Relaxed point defects in Cd2Hg2Te3Se (Pmm2)

Each is one defect in a periodic cell, named by the atoms that it adds and removes. Nearby atoms may have rearranged, and its site needn't be the most stable one. Unless it was free, the lattice is the bulk crystal's, which may come from another functional.

One Cd vacancy (Cd23Hg24Se12Te36, charge -2), relaxed in r2SCAN+rVV10:
95
Lattice="0 9.0987 -12.7797 0 -9.0987 -12.7797 -13.6546 9.0987 0" pbc="T T T"
Se -6.825 4.547 -23.925
Hg -2.268 2.142 -22.489
Hg -11.384 6.952 -22.491
Hg -6.802 2.351 -22.346
Hg -6.85 6.742 -22.345
Te -0.002 -2.35 -20.761
Te -13.65 11.445 -20.761
Te -4.49 2.36 -20.728
Te -9.163 6.738 -20.728
Cd -4.545 0.002 -19.214
Cd 0.001 -0.002 -19.247
Cd -9.107 9.097 -19.214
Cd 0 4.511 -18.964
Cd -13.652 4.585 -18.963
Cd -9.123 4.542 -18.935
Cd -4.53 4.555 -18.935
Te -6.821 -0.004 -17.549
Te -2.261 -0.005 -17.549
Se -11.396 4.526 -17.51
Se -6.826 4.547 -17.546
Se -2.256 4.565 -17.511
Te -11.392 9.097 -17.549
Te -6.831 9.097 -17.549
Hg -2.265 -2.354 -15.971
Hg -6.872 2.349 -15.956
Hg -2.268 2.344 -15.974
Hg -11.384 6.747 -15.974
Hg -6.78 6.744 -15.956
Hg -11.387 11.445 -15.972
Hg -11.599 2.386 -15.866
Hg -2.054 6.703 -15.868
Te -4.558 -2.366 -14.318
Te -9.155 2.328 -14.33
Te -4.561 2.363 -14.32
Te -0.001 2.386 -14.3
Te -13.651 6.71 -14.299
Te -9.092 6.733 -14.32
Te -4.496 6.766 -14.331
Te -9.093 11.463 -14.319
Te -0.003 -7.102 -14.075
Te -13.65 16.197 -14.078
Cd -4.568 0 -12.809
Cd -13.653 9.098 -12.81
Cd -9.083 9.098 -12.809
Cd -9.208 -0.004 -12.729
Cd -13.652 4.399 -12.653
Cd 0 4.699 -12.652
Cd -4.443 9.099 -12.732
Cd -4.53 -4.584 -12.544
Cd -9.12 4.513 -12.548
Cd -4.534 4.583 -12.548
Cd -9.12 13.68 -12.544
Te -11.675 -0.004 -11.423
Te -1.977 9.099 -11.423
Se -2.253 -4.605 -11.154
Te -6.861 -0.003 -11.15
Se -11.397 4.49 -11.155
Se -2.256 4.602 -11.155
Te -6.789 9.096 -11.152
Se -11.399 13.698 -11.154
Te -2.281 -0.004 -11.147
Se -6.827 4.546 -11.146
Te -11.37 9.096 -11.148
Hg -11.374 2.135 -9.71
Hg -2.277 6.957 -9.714
Hg -2.254 -2.415 -9.627
Hg -6.844 2.351 -9.567
Hg -2.25 2.41 -9.63
Hg -11.401 6.681 -9.631
Hg -6.807 6.742 -9.567
Hg -11.399 11.506 -9.627
Te -4.54 -2.349 -7.939
Te 0.001 -2.349 -7.922
Te -4.535 2.349 -7.939
Te -9.156 2.356 -7.949
Te -9.116 6.747 -7.939
Te -4.495 6.741 -7.949
Te -13.652 11.443 -7.922
Te -9.112 11.446 -7.94
Cd -4.509 0.001 -6.389
Cd 0.001 -0.002 -6.358
Cd -9.142 9.097 -6.389
Cd -4.531 4.547 -6.156
Cd -9.121 4.551 -6.156
Se -6.826 4.547 -4.766
Te -2.271 -0.002 -4.697
Se -2.256 4.529 -4.733
Se -11.397 4.564 -4.734
Te -11.381 9.096 -4.696
Hg -6.782 2.35 -3.174
Hg -6.87 6.743 -3.173
Hg -2.058 2.39 -3.089
Hg -11.594 6.701 -3.091
Te -4.497 2.335 -1.551
Te -9.155 6.761 -1.551

One Hg vacancy (Cd24Hg23Se12Te36, charge -2), relaxed in r2SCAN+rVV10:
95
Lattice="0 9.0987 -12.7797 0 -9.0987 -12.7797 -13.6546 9.0987 0" pbc="T T T"
Se -6.817 4.567 -23.916
Hg -11.38 6.899 -22.58
Hg -6.798 2.353 -22.377
Hg -6.88 6.791 -22.346
Hg -2.072 2.352 -22.183
Te -13.31 11.468 -20.876
Te -4.512 2.359 -20.719
Te -13.596 6.771 -20.717
Te -9.165 6.765 -20.717
Cd -13.653 9.221 -19.292
Cd -9.105 9.215 -19.289
Cd -4.552 -0.001 -19.205
Cd -0.027 4.408 -19.018
Cd -13.649 4.588 -18.948
Cd -9.108 4.581 -18.949
Cd -4.554 4.552 -18.936
Te -2.252 0 -17.569
Te -11.381 9.092 -17.566
Te -6.85 9.098 -17.568
Te -6.828 -0.003 -17.544
Se -11.379 4.544 -17.527
Se -2.268 4.547 -17.536
Se -6.832 4.552 -17.532
Hg -2.266 -2.338 -15.972
Hg -2.285 2.341 -15.979
Hg -6.853 2.35 -15.964
Hg -2.248 6.737 -15.958
Hg -11.382 6.766 -15.979
Hg -6.84 6.758 -15.972
Hg -11.378 11.455 -16.024
Hg -11.381 2.357 -15.937
Te -0.006 -6.75 -14.29
Te -4.556 -2.358 -14.319
Te 0.001 -2.378 -14.296
Te -9.099 2.346 -14.293
Te -4.557 2.357 -14.311
Te -9.109 6.726 -14.299
Te -4.55 6.74 -14.315
Te -13.649 11.453 -14.322
Te -9.109 11.452 -14.32
Te -13.633 15.873 -14.291
Cd -4.583 -0.004 -12.784
Cd -13.649 9.097 -12.799
Cd -9.111 9.097 -12.795
Cd -4.523 9.096 -12.784
Cd -13.525 0.002 -12.701
Cd -9.232 0.001 -12.701
Cd -4.517 -4.548 -12.519
Cd -13.547 4.546 -12.472
Cd -9.214 4.547 -12.476
Cd -4.589 4.551 -12.516
Cd -0.011 4.553 -12.545
Cd -9.096 13.653 -12.547
Se -2.245 -4.592 -11.131
Te -6.852 0.038 -11.135
Te -2.283 -0.02 -11.143
Se -6.862 4.505 -11.132
Se -2.288 4.567 -11.134
Te -11.382 9.071 -11.118
Te -6.822 9.079 -11.143
Te -2.251 9.138 -11.137
Se -11.38 13.648 -11.139
Te -11.38 0.301 -10.959
Se -11.38 4.304 -11.011
Hg -11.381 6.575 -9.716
Hg -2.229 -2.405 -9.571
Hg -2.306 2.352 -9.597
Hg -6.877 6.692 -9.574
Hg -2.228 6.792 -9.565
Hg -11.386 11.449 -9.572
Hg -7.031 2.353 -9.402
Te -9.445 2.364 -8.095
Te -4.554 -2.358 -7.944
Te -4.59 2.36 -7.939
Te -0.022 2.363 -7.919
Te -13.614 6.723 -7.918
Te -9.144 6.726 -7.919
Te -4.555 6.74 -7.943
Te -9.087 11.462 -7.929
Cd -4.553 -0.001 -6.426
Cd -13.65 9.084 -6.425
Cd -9.109 9.088 -6.432
Cd -9.076 4.407 -6.243
Cd -4.547 4.552 -6.156
Te -2.279 -0.007 -4.761
Se -11.378 4.549 -4.794
Se -6.835 4.546 -4.76
Se -2.27 4.552 -4.751
Te -11.377 9.106 -4.753
Hg -6.821 2.342 -3.201
Hg -2.251 2.349 -3.184
Hg -11.378 6.707 -3.224
Hg -6.856 6.739 -3.186
Te -4.549 2.356 -1.533
Te -9.124 6.775 -1.515
